Relaxed crystal structures

K2PtI6 (P21/c), relaxed in r2SCAN+rVV10:
{"group": "P2_1/n", "cell": {"a": 7.585, "b": 7.668, "c": 11.472, "beta": 88.52}, "sites": [["K", "4e", 0.5294, 0.0587, 0.7513], ["Pt", "2a", 0, 0, 0], ["I", "4e", 0.9432, -0.0138, 0.2326], ["I", "4e", 0.196, 0.708, 0.0152], ["I", "4e", 0.2905, 0.1967, 0.0277]]}

In2ThI6 (P21/c), relaxed in r2SCAN+rVV10:
{"group": "P2_1/n", "cell": {"a": 7.82, "b": 8.617, "c": 11.324, "beta": 87.51}, "sites": [["In", "4e", 0.5368, 0.1071, 0.7669], ["Th", "2a", 0, 0, 0], ["I", "4e", 0.8719, 0.0245, 0.2592], ["I", "4e", 0.1715, 0.6913, 0.058], ["I", "4e", 0.3262, 0.1842, 0.0531]]}

Cu2HfI6 (C2), relaxed in r2SCAN+rVV10:
{"group": "C2", "cell": {"a": 7.133, "b": 12.444, "c": 6.997, "beta": 108.2}, "sites": [["Cu", "4c", 0.1076, 0.333, 0.3688], ["Hf", "2a", 0, 0.0067, 0], ["I", "4c", 0.7497, -0.0003, 0.2408], ["I", "4c", 0.2453, 0.1574, 0.2523], ["I", "4c", 0.2265, 0.8273, 0.2381]]}

Ga2HfI6 (P21/c), relaxed in r2SCAN+rVV10:
{"group": "P2_1/n", "cell": {"a": 7.447, "b": 8.076, "c": 10.958, "beta": 86.11}, "sites": [["Ga", "4e", 0.536, 0.1194, 0.7943], ["Hf", "2a", 0, 0, 0], ["I", "4e", 0.8619, 0.0291, 0.2467], ["I", "4e", 0.1672, 0.6978, 0.0604], ["I", "4e", 0.3123, 0.1849, 0.0539]]}
